Relaxed surfaces of Mn4SbBaGe2Fe (P4/nmm)

Miller indices refer to the conventional cell with roughly a = 4.3 Å, c = 19.3 Å. A slab's termination, or an adsorbate's site, needn't be the most stable one. Unless it was free, the lattice is the bulk crystal's, which may come from another functional.

A (100) slab with Ba2Fe2Ge6Mn4 beyond the crystal's formula (Ba7Fe7Ge16Mn24Sb5, net moment 63.8 μB), relaxed in r2SCAN:
59
Lattice="4.305 0 0 0 19.5308 0 0 0 32.9127" pbc="T T F"
Ge 1.076 7.574 8.356
Fe 3.229 7.611 9.825
Ge 3.229 4.873 10.116
Mn 1.076 9.207 10.125
Mn 1.076 6.053 10.214
Ge 3.229 10.504 10.211
Ba 3.229 14.591 10.272
Sb 1.076 17.007 11.802
Ba 1.076 3.11 12.132
Mn 3.229 6.206 12.218
Mn 3.229 9.005 12.22
Fe 1.076 10.51 12.246
Ge 1.076 13.17 12.199
Ge 1.076 7.669 12.253
Mn 3.229 18.429 12.319
Mn 3.229 11.878 12.398
Sb 3.229 0.883 14.141
Mn 1.076 18.689 14.136
Ge 3.229 4.782 14.314
Mn 1.076 6.127 14.346
Fe 3.229 7.588 14.367
Mn 1.076 9.044 14.371
Ge 3.229 10.35 14.393
Mn 1.076 11.964 14.363
Ba 3.229 15.087 14.356
Ba 1.076 2.932 16.456
Mn 3.229 6.104 16.456
Ge 1.076 7.612 16.456
Mn 3.229 8.992 16.456
Fe 1.076 10.46 16.456
Mn 3.229 11.951 16.456
Ge 1.076 13.324 16.456
Sb 1.076 17.193 16.456
Mn 3.229 18.859 16.456
Fe 3.229 7.588 18.546
Mn 1.076 9.044 18.542
Ge 3.229 10.35 18.52
Mn 1.076 11.964 18.55
Ge 3.229 4.782 18.599
Mn 1.076 6.127 18.567
Ba 3.229 15.087 18.557
Sb 3.229 0.883 18.771
Mn 1.076 18.689 18.777
Mn 3.229 11.878 20.514
Mn 3.229 18.429 20.593
Mn 3.229 6.206 20.694
Ge 1.076 7.669 20.659
Mn 3.229 9.005 20.693
Fe 1.076 10.51 20.667
Ge 1.076 13.17 20.713
Ba 1.076 3.11 20.781
Sb 1.076 17.007 21.111
Ba 3.229 14.591 22.641
Mn 1.076 6.053 22.698
Ge 3.229 10.504 22.702
Ge 3.229 4.873 22.797
Mn 1.076 9.207 22.788
Fe 3.229 7.611 23.088
Ge 1.076 7.574 24.557

A (100) slab with Ba4Fe2Ge6Mn4 beyond the crystal's formula (Ba12Fe10Ge22Mn36Sb8, net moment 113.2 μB), relaxed in r2SCAN:
88
Lattice="8.6099 0 0 0 19.5308 0 0 0 28.6346" pbc="T T F"
Ba 5.426 5.659 7.781
Ge 5.419 9.007 8.319
Sb 7.374 3.51 9.688
Fe 3.38 9.121 9.924
Fe 7.454 9.165 10.032
Mn 1.09 10.566 10.011
Ge 3.25 11.928 10.008
Ge 7.555 11.973 10.004
Ge 3.237 6.427 10.106
Mn 1.056 7.697 10.075
Mn 5.416 10.668 10.078
Mn 1.109 13.409 10.11
Mn 5.383 13.46 10.102
Ge 7.539 6.282 10.199
Ba 7.526 16.615 10.329
Mn 5.427 7.621 10.36
Ba 3.22 16.758 10.411
Mn 7.487 1.447 11.766
Sb 0.908 19.011 11.873
Sb 5.512 18.979 11.9
Ba 1.105 4.548 12.111
Mn 7.548 7.716 12.206
Mn 3.207 7.762 12.213
Ge 1.039 9.229 12.235
Mn 3.223 10.577 12.194
Mn 7.531 10.614 12.188
Fe 1.079 12.037 12.23
Fe 5.377 12.066 12.225
Mn 3.228 13.492 12.171
Mn 7.535 13.497 12.188
Ge 1.08 14.92 12.152
Ge 5.375 14.931 12.169
Ba 5.336 4.59 12.26
Ge 5.402 9.26 12.265
Mn 3.213 0.563 12.529
Mn 0.962 0.824 14.317
Mn 5.463 0.838 14.317
Sb 3.198 2.546 14.317
Sb 7.532 2.603 14.317
Ge 3.198 6.423 14.317
Ge 7.542 6.403 14.317
Mn 1.06 7.731 14.317
Mn 5.378 7.72 14.317
Fe 3.23 9.203 14.317
Fe 7.515 9.205 14.317
Mn 1.074 10.656 14.317
Mn 5.362 10.684 14.317
Ge 3.21 12.015 14.317
Ge 7.526 11.998 14.317
Mn 1.063 13.604 14.317
Mn 5.374 13.604 14.317
Ba 3.226 16.7 14.317
Ba 7.536 16.886 14.317
Mn 3.213 0.563 16.106
Ba 5.336 4.59 16.374
Mn 7.548 7.716 16.428
Mn 3.207 7.762 16.422
Ge 1.039 9.229 16.4
Ge 5.402 9.26 16.369
Mn 3.223 10.577 16.441
Mn 7.531 10.614 16.446
Fe 1.079 12.037 16.404
Fe 5.377 12.066 16.409
Mn 7.535 13.497 16.447
Ba 1.105 4.548 16.524
Mn 3.228 13.492 16.464
Ge 1.08 14.92 16.482
Ge 5.375 14.931 16.465
Sb 5.512 18.979 16.734
Sb 0.908 19.011 16.761
Mn 7.487 1.447 16.868
Ba 3.22 16.758 18.223
Mn 5.427 7.621 18.274
Ba 7.526 16.615 18.305
Ge 7.539 6.282 18.435
Ge 3.237 6.427 18.529
Mn 1.109 13.409 18.525
Mn 5.383 13.46 18.533
Mn 1.056 7.697 18.56
Fe 7.454 9.165 18.603
Mn 1.09 10.566 18.624
Mn 5.416 10.668 18.556
Ge 3.25 11.928 18.627
Ge 7.555 11.973 18.631
Fe 3.38 9.121 18.711
Sb 7.374 3.51 18.946
Ge 5.419 9.007 20.315
Ba 5.426 5.659 20.853

A (100) slab with Ba2Fe2Ge6Mn6 beyond the crystal's formula (Ba7Fe7Ge16Mn26Sb5, net moment 74.2 μB), relaxed in r2SCAN:
61
Lattice="4.305 0 0 0 19.5308 0 0 0 32.9127" pbc="T T F"
Ge 1.076 8.273 8.327
Fe 3.229 8.272 9.794
Ge 3.229 11.071 9.976
Ge 3.229 5.559 10.125
Mn 1.076 12.529 10.124
Mn 1.076 6.761 10.21
Mn 1.076 9.796 10.177
Ba 3.229 15.632 10.281
Sb 1.076 17.92 11.821
Ba 1.076 3.829 12.121
Mn 3.229 6.919 12.213
Mn 3.229 9.719 12.18
Mn 3.229 12.595 12.186
Ge 1.076 14.013 12.17
Ge 1.076 8.365 12.323
Fe 1.076 11.187 12.295
Mn 3.229 19.335 12.319
Sb 3.229 1.694 14.206
Mn 1.076 19.503 14.178
Ge 3.229 5.519 14.316
Ge 3.229 11.144 14.323
Ba 3.229 15.854 14.349
Mn 1.076 6.843 14.383
Fe 3.229 8.332 14.358
Mn 1.076 9.799 14.399
Mn 1.076 12.75 14.35
Mn 3.229 0.077 16.456
Ba 1.076 3.697 16.456
Mn 3.229 6.846 16.456
Ge 1.076 8.359 16.456
Mn 3.229 9.772 16.456
Fe 1.076 11.246 16.456
Mn 3.229 12.687 16.456
Ge 1.076 14.097 16.456
Sb 1.076 17.948 16.456
Mn 1.076 6.843 18.53
Mn 1.076 9.799 18.514
Ge 3.229 5.519 18.597
Fe 3.229 8.332 18.555
Ge 3.229 11.144 18.59
Mn 1.076 12.75 18.563
Ba 3.229 15.854 18.564
Sb 3.229 1.694 18.707
Mn 1.076 19.503 18.735
Ge 1.076 8.365 20.59
Fe 1.076 11.187 20.618
Mn 3.229 19.335 20.594
Mn 3.229 6.919 20.7
Mn 3.229 9.719 20.733
Mn 3.229 12.595 20.727
Ge 1.076 14.013 20.743
Ba 1.076 3.829 20.791
Sb 1.076 17.92 21.091
Ba 3.229 15.632 22.631
Mn 1.076 6.761 22.703
Mn 1.076 9.796 22.736
Ge 3.229 5.559 22.788
Mn 1.076 12.529 22.789
Ge 3.229 11.071 22.937
Fe 3.229 8.272 23.119
Ge 1.076 8.273 24.586

A (100) slab with Ba4Fe2Ge6Mn4 beyond the crystal's formula (Ba9Fe7Ge16Mn24Sb5, net moment 64.3 μB), relaxed in r2SCAN:
61
Lattice="4.305 0 0 0 19.5308 0 0 0 32.9127" pbc="T T F"
Ba 1.076 4.604 7.459
Ge 1.076 7.626 8.273
Fe 3.229 7.679 9.916
Ge 3.229 4.885 9.993
Mn 1.076 9.183 10.089
Ge 3.229 10.462 10.203
Mn 1.076 6.192 10.27
Ba 3.229 14.588 10.282
Sb 1.076 17.02 11.771
Ba 1.076 3.134 12.187
Mn 3.229 6.167 12.197
Mn 3.229 8.995 12.219
Fe 1.076 10.492 12.221
Ge 1.076 13.164 12.194
Ge 1.076 7.709 12.278
Mn 3.229 18.433 12.311
Mn 3.229 11.863 12.378
Sb 3.229 0.876 14.141
Mn 1.076 18.683 14.131
Ge 3.229 4.777 14.326
Mn 1.076 6.119 14.327
Fe 3.229 7.571 14.35
Mn 1.076 9.043 14.383
Ge 3.229 10.342 14.386
Mn 1.076 11.959 14.356
Ba 3.229 15.07 14.353
Ba 1.076 2.93 16.456
Mn 3.229 6.103 16.456
Ge 1.076 7.591 16.456
Mn 3.229 8.976 16.456
Fe 1.076 10.454 16.456
Mn 3.229 11.94 16.456
Ge 1.076 13.317 16.456
Sb 1.076 17.188 16.456
Mn 3.229 18.853 16.456
Mn 1.076 9.043 18.529
Ge 3.229 10.342 18.527
Ge 3.229 4.777 18.587
Mn 1.076 6.119 18.586
Fe 3.229 7.571 18.563
Mn 1.076 11.959 18.557
Ba 3.229 15.07 18.559
Sb 3.229 0.876 18.772
Mn 1.076 18.683 18.781
Mn 3.229 11.863 20.535
Ge 1.076 7.709 20.635
Mn 3.229 18.433 20.601
Ba 1.076 3.134 20.726
Mn 3.229 6.167 20.716
Mn 3.229 8.995 20.694
Fe 1.076 10.492 20.692
Ge 1.076 13.164 20.718
Sb 1.076 17.02 21.142
Mn 1.076 6.192 22.643
Ba 3.229 14.588 22.63
Ge 3.229 10.462 22.71
Mn 1.076 9.183 22.824
Ge 3.229 4.885 22.92
Fe 3.229 7.679 22.997
Ge 1.076 7.626 24.64
Ba 1.076 4.604 25.454

A (100) slab with Ba4Fe2Ge6Mn6 beyond the crystal's formula (Ba7Fe5Ge12Mn18Sb3, net moment 55.2 μB), relaxed in r2SCAN:
45
Lattice="4.305 0 0 0 19.5308 0 0 0 28.6346" pbc="T T F"
Ba 1.076 5.209 7.445
Ge 1.076 8.238 8.273
Fe 3.229 8.282 9.903
Ge 3.229 5.482 9.998
Ge 3.229 11.028 9.99
Mn 1.076 9.762 10.105
Mn 1.076 12.508 10.109
Mn 1.076 6.789 10.272
Ba 3.229 15.714 10.324
Sb 1.076 17.977 11.745
Ba 1.076 3.721 12.156
Mn 3.229 6.784 12.189
Mn 3.229 9.656 12.171
Fe 1.076 11.125 12.239
Mn 3.229 12.558 12.181
Ge 1.076 13.972 12.163
Ge 1.076 8.326 12.274
Mn 3.229 18.994 12.846
Sb 3.229 1.735 14.317
Ge 3.229 5.429 14.317
Mn 1.076 6.744 14.317
Fe 3.229 8.243 14.317
Mn 1.076 9.736 14.317
Ge 3.229 11.063 14.317
Mn 1.076 12.665 14.317
Ba 3.229 15.791 14.317
Mn 1.076 19.505 14.317
Mn 3.229 18.994 15.789
Mn 3.229 6.784 16.445
Ge 1.076 8.326 16.36
Fe 1.076 11.125 16.396
Ba 1.076 3.721 16.478
Mn 3.229 9.656 16.463
Mn 3.229 12.558 16.454
Ge 1.076 13.972 16.471
Sb 1.076 17.977 16.89
Ba 3.229 15.714 18.311
Mn 1.076 6.789 18.362
Mn 1.076 9.762 18.529
Mn 1.076 12.508 18.526
Ge 3.229 5.482 18.636
Ge 3.229 11.028 18.645
Fe 3.229 8.282 18.731
Ge 1.076 8.238 20.362
Ba 1.076 5.209 21.189

A (100) slab with Ba6Fe2Ge6Mn4 beyond the crystal's formula (Ba14Fe10Ge22Mn36Sb8, net moment 112.8 μB), relaxed in r2SCAN:
90
Lattice="8.6099 0 0 0 19.5308 0 0 0 28.6346" pbc="T T F"
Ba 5.409 5.615 7.837
Ba 1.006 4.995 8.067
Ge 5.298 9.03 8.318
Sb 7.386 3.128 9.692
Fe 7.356 9.204 9.916
Ge 7.525 6.526 10.043
Mn 1.017 10.615 10.02
Ge 3.178 11.974 9.976
Ge 7.471 11.995 9.997
Ge 3.151 6.386 10.078
Fe 3.276 9.211 10.119
Mn 5.315 10.705 10.062
Mn 1.034 13.435 10.101
Mn 5.309 13.494 10.089
Mn 1.045 7.813 10.171
Ba 7.464 16.638 10.32
Mn 5.31 7.68 10.364
Ba 3.16 16.731 10.386
Mn 7.436 1.298 11.783
Sb 0.886 18.941 11.906
Sb 5.411 18.912 11.927
Ge 1.018 14.932 12.147
Ba 0.941 4.593 12.245
Ba 5.349 4.58 12.194
Mn 3.167 7.734 12.208
Mn 7.496 7.815 12.186
Mn 7.481 10.615 12.18
Mn 3.174 10.665 12.19
Fe 1.014 12.078 12.234
Fe 5.326 12.099 12.219
Mn 3.169 13.512 12.167
Mn 7.474 13.523 12.17
Ge 5.316 14.941 12.167
Ge 1.077 9.293 12.269
Ge 5.285 9.314 12.268
Mn 3.153 0.583 12.526
Mn 0.926 0.805 14.317
Mn 5.372 0.796 14.317
Sb 7.447 2.524 14.317
Sb 3.154 2.573 14.317
Ge 3.156 6.426 14.317
Ge 7.463 6.466 14.317
Mn 1.008 7.756 14.317
Mn 5.308 7.752 14.317
Fe 3.163 9.238 14.317
Fe 7.457 9.238 14.317
Mn 0.999 10.706 14.317
Mn 5.316 10.722 14.317
Ge 3.152 12.035 14.317
Ge 7.465 12.04 14.317
Mn 1.002 13.634 14.317
Mn 5.317 13.628 14.317
Ba 3.163 16.732 14.317
Ba 7.474 16.878 14.317
Mn 3.153 0.583 16.109
Ba 0.941 4.593 16.39
Ba 5.349 4.58 16.441
Mn 3.167 7.734 16.426
Mn 7.496 7.815 16.448
Ge 1.077 9.293 16.366
Ge 5.285 9.314 16.367
Mn 3.174 10.665 16.445
Fe 1.014 12.078 16.4
Fe 5.326 12.099 16.416
Mn 7.481 10.615 16.455
Mn 3.169 13.512 16.468
Mn 7.474 13.523 16.465
Ge 1.018 14.932 16.487
Ge 5.316 14.941 16.468
Sb 0.886 18.941 16.728
Sb 5.411 18.912 16.707
Mn 7.436 1.298 16.852
Ba 3.16 16.731 18.249
Mn 5.31 7.68 18.271
Ba 7.464 16.638 18.315
Mn 1.045 7.813 18.464
Fe 3.276 9.211 18.515
Mn 1.034 13.435 18.534
Mn 5.309 13.494 18.546
Ge 3.151 6.386 18.557
Ge 7.525 6.526 18.591
Mn 1.017 10.615 18.615
Mn 5.315 10.705 18.573
Ge 7.471 11.995 18.638
Fe 7.356 9.204 18.719
Ge 3.178 11.974 18.659
Sb 7.386 3.128 18.943
Ge 5.298 9.03 20.316
Ba 1.006 4.995 20.567
Ba 5.409 5.615 20.798

A (100) slab with Ba2Fe2Ge10Mn2Sb2 beyond the crystal's formula (Ba5Fe5Ge16Mn14Sb5, net moment 24.1 μB), relaxed in r2SCAN:
45
Lattice="4.305 0 0 0 19.5308 0 0 0 24.3564" pbc="T T F"
Sb 1.076 17.542 7.448
Ge 3.229 19.267 7.49
Ge 1.076 7.324 7.811
Ge 3.229 5.627 7.871
Ge 1.076 12.914 7.9
Ba 1.076 2.509 7.98
Fe 1.076 10.352 8.027
Ge 3.229 9.088 8.11
Mn 3.229 11.765 8.34
Ba 3.229 15.097 9.588
Fe 3.229 7.219 9.898
Mn 1.076 5.779 10.013
Mn 1.076 8.741 10.025
Mn 1.076 18.483 10.046
Ge 3.229 4.411 10.06
Sb 3.229 0.683 10.15
Mn 1.076 11.758 10.166
Ge 3.229 10.217 10.45
Ba 1.076 2.636 12.178
Mn 3.229 5.802 12.178
Ge 1.076 7.267 12.178
Mn 3.229 8.503 12.178
Fe 1.076 10.168 12.178
Mn 3.229 12.08 12.178
Ge 1.076 13.325 12.178
Sb 1.076 16.728 12.178
Mn 3.229 18.403 12.178
Ge 3.229 10.217 13.906
Sb 3.229 0.683 14.206
Mn 1.076 11.758 14.19
Ge 3.229 4.411 14.296
Mn 1.076 5.779 14.343
Mn 1.076 8.741 14.331
Mn 1.076 18.483 14.311
Fe 3.229 7.219 14.458
Ba 3.229 15.097 14.769
Mn 3.229 11.765 16.016
Ge 3.229 9.088 16.246
Fe 1.076 10.352 16.329
Ba 1.076 2.509 16.376
Ge 3.229 5.627 16.486
Ge 1.076 7.324 16.546
Ge 1.076 12.914 16.456
Sb 1.076 17.542 16.909
Ge 3.229 19.267 16.867

A (100) slab with Ba2Fe2Ge6Mn8 beyond the crystal's formula (Ba5Fe5Ge12Mn20Sb3, net moment 62.7 μB), relaxed in r2SCAN:
45
Lattice="4.305 0 0 0 19.5308 0 0 0 28.6346" pbc="T T F"
Mn 3.229 6.941 8.025
Ge 1.076 8.316 8.133
Ge 3.229 11.101 10.012
Ge 3.229 5.498 10.107
Fe 3.229 8.366 10.127
Mn 1.076 9.826 10.069
Mn 1.076 12.584 10.123
Mn 1.076 6.822 10.155
Ba 3.229 15.794 10.306
Sb 1.076 18.027 11.774
Ba 1.076 3.805 12.139
Mn 3.229 6.883 12.212
Ge 1.076 8.384 12.187
Mn 3.229 9.758 12.208
Fe 1.076 11.21 12.23
Mn 3.229 12.651 12.2
Ge 1.076 14.066 12.159
Mn 3.229 19.102 12.813
Mn 1.076 0.033 14.317
Sb 3.229 1.811 14.317
Ge 3.229 5.525 14.317
Mn 1.076 6.881 14.317
Fe 3.229 8.338 14.317
Mn 1.076 9.781 14.317
Ge 3.229 11.163 14.317
Mn 1.076 12.762 14.317
Ba 3.229 15.883 14.317
Mn 3.229 19.102 15.822
Mn 3.229 6.883 16.422
Ge 1.076 8.384 16.448
Mn 3.229 9.758 16.426
Fe 1.076 11.21 16.404
Mn 3.229 12.651 16.434
Ba 1.076 3.805 16.495
Ge 1.076 14.066 16.475
Sb 1.076 18.027 16.861
Ba 3.229 15.794 18.329
Ge 3.229 5.498 18.528
Mn 1.076 6.822 18.479
Fe 3.229 8.366 18.508
Mn 1.076 12.584 18.512
Mn 1.076 9.826 18.565
Ge 3.229 11.101 18.623
Ge 1.076 8.316 20.502
Mn 3.229 6.941 20.61

A (100) slab with Ba4Fe4Ge8Mn12 beyond the crystal's formula (Ba7Fe7Ge14Mn24Sb3, net moment 62.8 μB), relaxed in r2SCAN:
55
Lattice="4.305 0 0 0 19.5308 0 0 0 28.6346" pbc="T T F"
Ba 3.229 14.901 7.458
Ge 3.229 11.115 7.846
Ge 3.229 5.691 7.966
Mn 1.076 6.924 8.048
Mn 1.076 9.789 7.996
Fe 3.229 8.39 8.119
Mn 1.076 12.49 8.074
Ba 1.076 3.916 9.995
Ge 1.076 14.169 9.97
Mn 3.229 6.952 10.117
Mn 3.229 9.808 10.103
Mn 3.229 12.672 10.058
Ge 1.076 8.423 10.177
Fe 1.076 11.215 10.187
Sb 3.229 1.641 11.912
Ge 3.229 5.553 12.182
Mn 1.076 6.895 12.24
Fe 3.229 8.379 12.24
Ge 3.229 11.2 12.201
Mn 1.076 12.812 12.172
Ba 3.229 15.749 12.191
Mn 1.076 9.841 12.274
Mn 1.076 0.249 12.448
Mn 3.229 0.121 14.317
Ba 1.076 3.7 14.317
Mn 3.229 6.885 14.317
Ge 1.076 8.387 14.317
Mn 3.229 9.814 14.317
Fe 1.076 11.307 14.317
Mn 3.229 12.708 14.317
Ge 1.076 14.117 14.317
Sb 1.076 17.857 14.317
Mn 1.076 0.249 16.186
Mn 1.076 6.895 16.394
Fe 3.229 8.379 16.395
Mn 1.076 9.841 16.361
Ge 3.229 11.2 16.434
Ba 3.229 15.749 16.443
Ge 3.229 5.553 16.453
Mn 1.076 12.812 16.462
Sb 3.229 1.641 16.722
Fe 1.076 11.215 18.448
Mn 3.229 6.952 18.517
Ge 1.076 8.423 18.458
Mn 3.229 9.808 18.532
Ba 1.076 3.916 18.639
Mn 3.229 12.672 18.576
Ge 1.076 14.169 18.665
Fe 3.229 8.39 20.515
Mn 1.076 6.924 20.586
Mn 1.076 9.789 20.639
Mn 1.076 12.49 20.56
Ge 3.229 5.691 20.669
Ge 3.229 11.115 20.789
Ba 3.229 14.901 21.176

A (100) slab with Ba2Fe2Ge8Mn8 beyond the crystal's formula (Ba5Fe5Ge14Mn20Sb3, net moment 63.9 μB), relaxed in r2SCAN:
47
Lattice="4.305 0 0 0 19.5308 0 0 0 28.6346" pbc="T T F"
Mn 3.229 7.225 7.979
Ge 1.076 11.229 8.023
Ge 1.076 8.705 8.125
Ge 3.229 5.707 10.03
Ge 3.229 11.309 10.026
Mn 1.076 7.073 10.107
Fe 3.229 8.57 10.106
Mn 1.076 12.75 10.059
Ba 3.229 15.85 10.243
Mn 1.076 9.989 10.289
Sb 1.076 18.134 11.892
Ba 1.076 4.049 12.101
Ge 1.076 14.231 12.119
Mn 3.229 7.044 12.179
Mn 3.229 9.947 12.205
Mn 3.229 12.832 12.181
Ge 1.076 8.512 12.269
Fe 1.076 11.425 12.259
Mn 3.229 19.488 12.524
Mn 1.076 0.156 14.317
Sb 3.229 1.951 14.317
Ge 3.229 5.697 14.317
Mn 1.076 7.015 14.317
Fe 3.229 8.485 14.317
Mn 1.076 9.974 14.317
Ge 3.229 11.36 14.317
Mn 1.076 12.988 14.317
Ba 3.229 16.03 14.317
Mn 3.229 19.488 16.111
Ge 1.076 8.512 16.365
Mn 3.229 9.947 16.429
Fe 1.076 11.425 16.376
Ba 1.076 4.049 16.533
Mn 3.229 7.044 16.455
Mn 3.229 12.832 16.453
Ge 1.076 14.231 16.515
Sb 1.076 18.134 16.742
Mn 1.076 9.989 18.345
Ba 3.229 15.85 18.391
Mn 1.076 7.073 18.528
Fe 3.229 8.57 18.528
Ge 3.229 5.707 18.604
Ge 3.229 11.309 18.609
Mn 1.076 12.75 18.575
Ge 1.076 8.705 20.509
Ge 1.076 11.229 20.611
Mn 3.229 7.225 20.656

A (100) slab with Ba2Fe2Ge4Mn6 beyond the crystal's formula (Ba7Fe7Ge14Mn26Sb5, net moment 74 μB), relaxed in r2SCAN:
59
Lattice="4.305 0 0 0 19.5308 0 0 0 28.6346" pbc="T T F"
Ge 3.229 11.119 7.881
Ge 3.229 5.726 7.956
Mn 1.076 6.96 8.018
Mn 1.076 9.814 7.958
Mn 1.076 12.592 7.973
Fe 3.229 8.419 8.14
Ba 3.229 15.705 8.143
Sb 1.076 17.986 9.686
Ba 1.076 3.964 9.95
Ge 1.076 14.08 10.021
Mn 3.229 6.977 10.113
Ge 1.076 8.454 10.142
Mn 3.229 9.832 10.122
Fe 1.076 11.261 10.13
Mn 3.229 12.669 10.055
Mn 3.229 19.403 10.185
Mn 1.076 0.06 12.036
Sb 3.229 1.783 12.048
Ge 3.229 5.589 12.18
Mn 1.076 6.936 12.229
Fe 3.229 8.408 12.235
Mn 1.076 9.865 12.242
Ge 3.229 11.221 12.215
Mn 1.076 12.818 12.2
Ba 3.229 15.929 12.216
Mn 3.229 0.174 14.317
Ba 1.076 3.769 14.317
Mn 3.229 6.924 14.317
Ge 1.076 8.427 14.317
Mn 3.229 9.832 14.317
Fe 1.076 11.313 14.317
Mn 3.229 12.759 14.317
Ge 1.076 14.162 14.317
Sb 1.076 18.039 14.317
Mn 1.076 6.936 16.406
Fe 3.229 8.408 16.399
Mn 1.076 9.865 16.393
Ge 3.229 11.221 16.42
Mn 1.076 12.818 16.435
Ba 3.229 15.929 16.418
Ge 3.229 5.589 16.455
Mn 1.076 0.06 16.599
Sb 3.229 1.783 16.587
Mn 3.229 19.403 18.449
Mn 3.229 6.977 18.521
Ge 1.076 8.454 18.493
Mn 3.229 9.832 18.512
Fe 1.076 11.261 18.504
Mn 3.229 12.669 18.58
Ge 1.076 14.08 18.614
Ba 1.076 3.964 18.685
Sb 1.076 17.986 18.948
Fe 3.229 8.419 20.495
Ba 3.229 15.705 20.491
Mn 1.076 6.96 20.617
Ge 3.229 5.726 20.678
Mn 1.076 9.814 20.676
Mn 1.076 12.592 20.661
Ge 3.229 11.119 20.754

A (100) slab with Ba2Fe2Ge6Mn10 beyond the crystal's formula (Ba5Fe5Ge12Mn22Sb3, net moment 71.4 μB), relaxed in r2SCAN:
47
Lattice="4.305 0 0 0 19.5308 0 0 0 28.6346" pbc="T T F"
Ge 1.076 7.506 7.87
Mn 3.229 6.113 8.034
Mn 3.229 8.856 8.038
Ge 3.229 4.656 10.095
Mn 1.076 6.008 10.056
Mn 1.076 8.968 10.052
Ge 3.229 10.326 10.097
Mn 1.076 11.767 10.141
Fe 3.229 7.511 10.167
Ba 3.229 14.983 10.324
Sb 1.076 17.221 11.77
Ba 1.076 2.959 12.102
Mn 3.229 6.01 12.225
Ge 1.076 7.5 12.159
Fe 1.076 10.36 12.22
Mn 3.229 11.835 12.214
Ge 1.076 13.244 12.177
Mn 3.229 8.907 12.252
Mn 3.229 18.293 12.814
Sb 3.229 0.998 14.317
Ge 3.229 4.643 14.317
Mn 1.076 6.015 14.317
Fe 3.229 7.464 14.317
Mn 1.076 8.911 14.317
Ge 3.229 10.327 14.317
Mn 1.076 11.908 14.317
Ba 3.229 15.074 14.317
Mn 1.076 18.752 14.317
Mn 3.229 18.293 15.821
Mn 3.229 6.01 16.41
Mn 3.229 8.907 16.382
Fe 1.076 10.36 16.414
Mn 3.229 11.835 16.42
Ba 1.076 2.959 16.532
Ge 1.076 7.5 16.475
Ge 1.076 13.244 16.457
Sb 1.076 17.221 16.865
Ba 3.229 14.983 18.31
Ge 3.229 4.656 18.539
Fe 3.229 7.511 18.467
Ge 3.229 10.326 18.538
Mn 1.076 11.767 18.493
Mn 1.076 6.008 18.579
Mn 1.076 8.968 18.582
Mn 3.229 6.113 20.601
Mn 3.229 8.856 20.597
Ge 1.076 7.506 20.764

A (100) slab with Fe2Ge6Mn6 beyond the crystal's formula (Ba5Fe7Ge16Mn26Sb5, net moment 72.1 μB), relaxed in r2SCAN:
59
Lattice="4.305 0 0 0 19.5308 0 0 0 32.9127" pbc="T T F"
Ge 1.076 7.435 8.352
Fe 3.229 7.449 9.809
Ge 3.229 10.227 10.008
Ge 3.229 4.742 10.125
Mn 1.076 5.931 10.242
Mn 1.076 8.97 10.193
Mn 1.076 11.744 10.168
Sb 1.076 17.106 11.939
Ba 1.076 2.917 12.092
Mn 3.229 6.08 12.219
Mn 3.229 8.876 12.197
Mn 3.229 11.799 12.206
Ge 1.076 13.166 12.191
Ge 1.076 7.53 12.339
Fe 1.076 10.349 12.328
Mn 3.229 18.54 12.334
Ba 3.229 15.141 14.12
Sb 3.229 0.949 14.226
Mn 1.076 18.724 14.203
Ge 3.229 4.693 14.305
Ge 3.229 10.303 14.331
Mn 1.076 6 14.381
Fe 3.229 7.491 14.365
Mn 1.076 8.96 14.412
Mn 1.076 11.942 14.368
Ba 1.076 2.783 16.456
Mn 3.229 5.998 16.456
Ge 1.076 7.508 16.456
Mn 3.229 8.932 16.456
Fe 1.076 10.424 16.456
Mn 3.229 11.898 16.456
Ge 1.076 13.297 16.456
Sb 1.076 17.14 16.456
Mn 3.229 18.82 16.456
Mn 1.076 6 18.531
Fe 3.229 7.491 18.548
Mn 1.076 8.96 18.5
Mn 1.076 11.942 18.545
Ge 3.229 4.693 18.608
Ge 3.229 10.303 18.582
Sb 3.229 0.949 18.686
Mn 1.076 18.724 18.709
Ba 3.229 15.141 18.793
Ge 1.076 7.53 20.573
Fe 1.076 10.349 20.585
Mn 3.229 18.54 20.578
Mn 3.229 6.08 20.694
Mn 3.229 8.876 20.716
Mn 3.229 11.799 20.707
Ge 1.076 13.166 20.722
Ba 1.076 2.917 20.82
Sb 1.076 17.106 20.974
Mn 1.076 5.931 22.671
Mn 1.076 8.97 22.719
Mn 1.076 11.744 22.744
Ge 3.229 4.742 22.787
Ge 3.229 10.227 22.905
Fe 3.229 7.449 23.103
Ge 1.076 7.435 24.56

A (100) slab with Ba4Fe2Ge6Mn10 beyond the crystal's formula (Ba7Fe5Ge12Mn22Sb3, net moment 69.9 μB), relaxed in r2SCAN:
49
Lattice="4.305 0 0 0 19.5308 0 0 0 28.6346" pbc="T T F"
Ba 1.076 3.802 7.468
Ge 1.076 7.488 7.813
Mn 3.229 6.229 8.046
Mn 3.229 8.847 8.04
Ge 3.229 4.619 9.985
Mn 1.076 8.914 10.02
Mn 1.076 6.031 10.085
Ge 3.229 10.293 10.108
Mn 1.076 11.728 10.119
Fe 3.229 7.485 10.183
Ba 3.229 14.917 10.322
Sb 1.076 17.182 11.741
Ba 1.076 2.945 12.169
Mn 3.229 5.957 12.196
Ge 1.076 7.495 12.183
Fe 1.076 10.311 12.215
Mn 3.229 11.785 12.211
Ge 1.076 13.185 12.179
Mn 3.229 8.868 12.254
Mn 3.229 18.224 12.821
Sb 3.229 0.938 14.317
Ge 3.229 4.62 14.317
Mn 1.076 5.978 14.317
Fe 3.229 7.421 14.317
Mn 1.076 8.885 14.317
Ge 3.229 10.278 14.317
Mn 1.076 11.848 14.317
Ba 3.229 15.009 14.317
Mn 1.076 18.694 14.317
Mn 3.229 18.224 15.814
Mn 3.229 5.957 16.439
Mn 3.229 8.868 16.381
Fe 1.076 10.311 16.419
Mn 3.229 11.785 16.423
Ba 1.076 2.945 16.466
Ge 1.076 7.495 16.451
Ge 1.076 13.185 16.456
Sb 1.076 17.182 16.894
Ba 3.229 14.917 18.313
Mn 1.076 6.031 18.55
Fe 3.229 7.485 18.451
Ge 3.229 10.293 18.526
Mn 1.076 11.728 18.516
Ge 3.229 4.619 18.649
Mn 1.076 8.914 18.614
Mn 3.229 6.229 20.589
Mn 3.229 8.847 20.595
Ge 1.076 7.488 20.822
Ba 1.076 3.802 21.166
